Relaxed point defects in CuCd2GaS4 (Cm)

Each is one defect in a periodic cell, named by the atoms that it adds and removes. Nearby atoms may have rearranged, and its site needn't be the most stable one. Unless it was free, the lattice is the bulk crystal's, which may come from another functional.

Ga in place of one Cu atom (Cd12Cu5Ga7S24, charge +2), loosely relaxed in r2SCAN:
48
Lattice="4.2688 -5.8838 6.0908 4.2688 5.8838 6.0908 -10.4023 -5.8838 6.0564" pbc="T T T"
Ga -1.557 -1.946 2.884
S -1.455 -3.909 4.22
S -1.463 0.002 4.249
S -5.041 -3.902 4.967
S 2.278 -1.957 4.974
S 2.277 1.962 4.975
Cd 0.777 -3.835 5.422
Cd 0.831 0.002 5.4
Cu -3.035 -3.912 6.067
Cu -3.051 -0.005 6.06
S -2.913 -5.886 7.288
S 4.412 -3.941 7.308
S -2.917 -1.949 7.32
S 4.436 -0.002 7.334
S 4.41 3.939 7.311
S -6.602 -5.881 7.891
S 0.699 -3.935 7.939
S 0.719 0.007 7.937
Cd -8.029 -7.821 8.593
Cd -0.806 -5.876 8.632
Cd -8.03 -3.943 8.593
Cd -0.766 -1.947 8.615
Cd -0.765 1.962 8.613
Ga -4.535 -5.885 8.885
Ga -4.562 -2.048 8.875
Ga 2.773 -0.001 8.9
Ga 2.711 -3.939 8.966
S -4.527 -7.828 10.295
S -4.528 -3.942 10.296
S 2.816 -1.978 10.308
S -4.547 -0.004 10.358
S -0.793 -5.879 11.075
S -0.772 -1.974 11.06
S 6.486 0.001 11.059
Cd -2.229 -7.842 11.425
Cd -2.232 -3.917 11.427
Cd -2.165 0.004 11.449
Cd 5.044 -2.046 11.515
Cu -6.102 -7.823 12.095
Cu -6.099 -3.938 12.097
Ga 8.467 -0.003 12.12
Cu 1.235 -1.979 12.158
S 1.352 -3.939 13.41
S -2.351 -7.852 13.997
S -2.349 -3.912 13.998
S 4.972 -1.935 14.033
Cd -3.782 -5.882 14.607
Ga -0.291 -3.838 14.966

Ga in place of one Cd atom (Cd11Cu6Ga7S24, charge +1), loosely relaxed in r2SCAN:
48
Lattice="4.2688 -5.8838 6.0908 4.2688 5.8838 6.0908 -10.4023 -5.8838 6.0564" pbc="T T T"
Ga -1.416 -1.993 2.88
S -1.447 -3.963 4.237
S -1.206 -0.001 4.386
S -5.033 -3.935 4.956
S 2.157 -1.838 5.016
S 2.156 1.84 5.016
Cd 0.824 -3.946 5.448
Ga 0.952 0 5.444
Cu -3.033 -3.942 6.08
Cu -2.948 -0.006 6.08
S -2.891 -5.888 7.347
S 4.423 -3.913 7.318
S -2.895 -1.976 7.324
S 4.445 -0.003 7.311
S 4.422 3.905 7.319
S 0.728 0.004 7.759
S -6.597 -5.877 7.937
S 0.781 -3.946 8
Cd -8.087 -7.823 8.573
Cd -8.087 -3.931 8.573
Cd -0.739 -1.979 8.599
Cd -0.737 1.99 8.598
Cd -0.76 -5.878 8.67
Ga -4.534 -5.889 8.936
Ga -4.526 -1.969 8.928
Ga 2.811 -0.004 8.883
Ga 2.853 -3.894 8.97
S -4.522 -7.849 10.338
S -4.526 -3.928 10.337
S 2.819 -1.926 10.329
S -4.514 0 10.315
S -0.765 -1.945 11.048
S -0.732 -5.88 11.119
S 6.556 0.001 11.074
Cd -2.199 -7.847 11.477
Cd -2.204 -3.917 11.477
Cd 5.091 -1.936 11.537
Cd -2.228 0.002 11.462
Cu -6.137 -7.833 12.11
Cu -6.141 -3.949 12.113
Cu -6.082 -0.007 12.123
Cu 1.233 -1.954 12.172
S 1.377 -3.914 13.413
S -2.334 -7.863 14.044
S -2.337 -3.895 14.044
S 5.051 -1.928 14.091
Cd -3.794 -5.879 14.671
Ga -0.257 -3.919 15.013

Ga in place of one Cd atom (Cd11Cu6Ga7S24, charge -1), loosely relaxed in r2SCAN:
48
Lattice="4.2688 -5.8838 6.0908 4.2688 5.8838 6.0908 -10.4023 -5.8838 6.0564" pbc="T T T"
Ga -1.406 -1.954 2.94
S -1.473 -3.86 4.257
S -1.253 0.001 4.375
S -5.073 -3.936 4.902
S 2.142 -1.82 4.984
S 2.141 1.822 4.986
Cd 0.779 -3.918 5.429
Ga 0.878 0 5.437
Cu -3.062 -3.916 6.039
Cu -3.003 0.002 6.039
Cu 4.217 -1.948 6.063
Cu 4.221 1.946 6.056
S -2.924 -5.883 7.277
S 4.387 -3.915 7.283
S -2.945 -1.966 7.294
S 4.433 0.001 7.264
S 4.387 3.914 7.286
S 0.73 0.004 7.726
S -6.613 -5.878 7.911
S 0.77 -3.94 7.973
Cd -8.126 -7.818 8.534
Cd -8.13 -3.939 8.536
Cd -0.753 -1.964 8.526
Cd -0.749 1.975 8.525
Cd -0.777 -5.878 8.584
Ga -4.522 -5.886 8.952
Ga 2.861 -3.924 9.031
Ga -4.54 -1.967 8.955
Ga 2.843 0.003 8.997
S -4.552 -7.857 10.322
S -4.553 -3.911 10.321
S 2.795 -2.011 10.347
S -4.558 -0.001 10.309
S -0.804 -1.946 10.994
S 6.5 0 11.045
S -0.78 -5.882 11.054
Cd -2.273 0 11.444
Cd -2.25 -7.852 11.459
Cd -2.25 -3.915 11.459
Cd 5.046 -1.965 11.519
Cu 1.206 -1.967 12.13
S 1.328 -3.918 13.381
S -2.361 -7.868 14.022
S -2.358 -3.89 14.022
S 5.043 -1.933 14.065
Cd -3.833 -5.877 14.632
Ga -0.267 -3.922 15.044
Cu -1.879 -5.886 18.206

Cd in place of one Cu atom (Cd25Cu11Ga12S48, charge +1), relaxed in r2SCAN:
96
Lattice="3.0667 11.7676 -6.0736 -3.0667 11.7676 6.0736 14.6711 0 0.0344" pbc="T T T"
S 10.541 11.767 -4.828
S 3.228 9.643 -4.714
S 3.228 13.891 -4.714
S 14.174 9.815 -4.178
S 6.842 11.768 -4.216
S 14.173 13.722 -4.178
Cd 12.697 7.836 -3.515
Cd 5.459 9.783 -3.48
Cd 12.676 11.768 -3.507
Cd 5.459 13.754 -3.48
Cd 12.697 15.701 -3.515
Ga 8.931 7.839 -3.224
Ga 8.919 11.767 -3.221
Ga 8.931 15.696 -3.223
Ga 16.195 9.776 -3.134
Ga 16.195 13.759 -3.135
S 1.596 3.93 -1.849
S 8.929 5.882 -1.825
S 1.58 7.829 -1.816
S 8.916 9.805 -1.831
S 1.59 11.767 -1.827
S 8.915 13.729 -1.831
S 1.58 15.705 -1.816
S 8.929 17.652 -1.824
S 1.597 19.604 -1.85
S 12.673 3.929 -1.074
S 5.339 5.891 -1.081
S 12.66 7.846 -1.064
S 12.651 11.769 -1.054
S 12.659 15.692 -1.064
S 5.34 17.648 -1.08
S 12.673 19.609 -1.075
S 5.315 9.805 -1.048
S 5.315 13.734 -1.047
Cd 11.135 2.062 -0.653
Cd 3.887 3.941 -0.696
Cd 11.214 5.889 -0.681
Cd 3.881 7.833 -0.684
Cd 11.207 9.802 -0.697
Cd 3.882 11.769 -0.672
Cd 11.207 13.737 -0.697
Cd 3.881 15.706 -0.684
Cd 11.214 17.65 -0.681
Cd 3.887 19.598 -0.697
Cd 11.135 21.476 -0.654
Cu 7.347 1.964 0.01
Cu 0.018 3.988 -0.038
Cu 7.355 5.883 0.005
Cu 14.672 7.843 0.019
Cu 7.349 9.797 0.004
Cu 14.674 11.767 0.017
Cu 7.349 13.735 0.005
Cu 14.672 15.69 0.018
Cu 7.356 17.65 0.005
Cu 0.019 19.546 -0.04
Cu 7.347 21.568 0.01
S 7.491 3.923 1.25
S 0.154 5.907 1.247
S 0.165 9.802 1.209
S 7.468 11.767 1.232
S 0.165 13.733 1.209
S 0.153 17.627 1.246
S 7.491 19.61 1.249
S 7.485 7.843 1.251
S 7.485 15.691 1.251
S 3.802 3.942 1.859
S 11.119 5.875 1.875
S 3.783 7.838 1.865
S 11.12 9.784 1.87
S 3.78 11.769 1.88
S 11.12 13.754 1.87
S 3.783 15.699 1.865
S 11.119 17.662 1.875
S 3.801 19.595 1.859
Cd 9.658 11.769 2.432
Cd 2.313 5.887 2.543
Cd 9.633 7.828 2.542
Cd 2.314 9.798 2.531
Cd 2.314 13.74 2.531
Cd 9.633 15.711 2.542
Cd 2.312 17.65 2.543
Ga 5.846 7.835 2.842
Ga 13.197 9.745 2.805
Ga 5.85 11.768 2.849
Ga 13.196 13.791 2.805
Ga 5.846 15.699 2.842
Ga 13.178 5.877 2.858
Ga 13.178 17.658 2.858
S -1.343 11.767 4.107
S 5.83 9.797 4.237
S 5.83 13.738 4.237
S 9.367 11.769 4.892
S 2.273 9.78 4.983
S 2.273 13.759 4.983
Cd 0.907 11.77 5.387
Cd 11.552 11.766 6.076
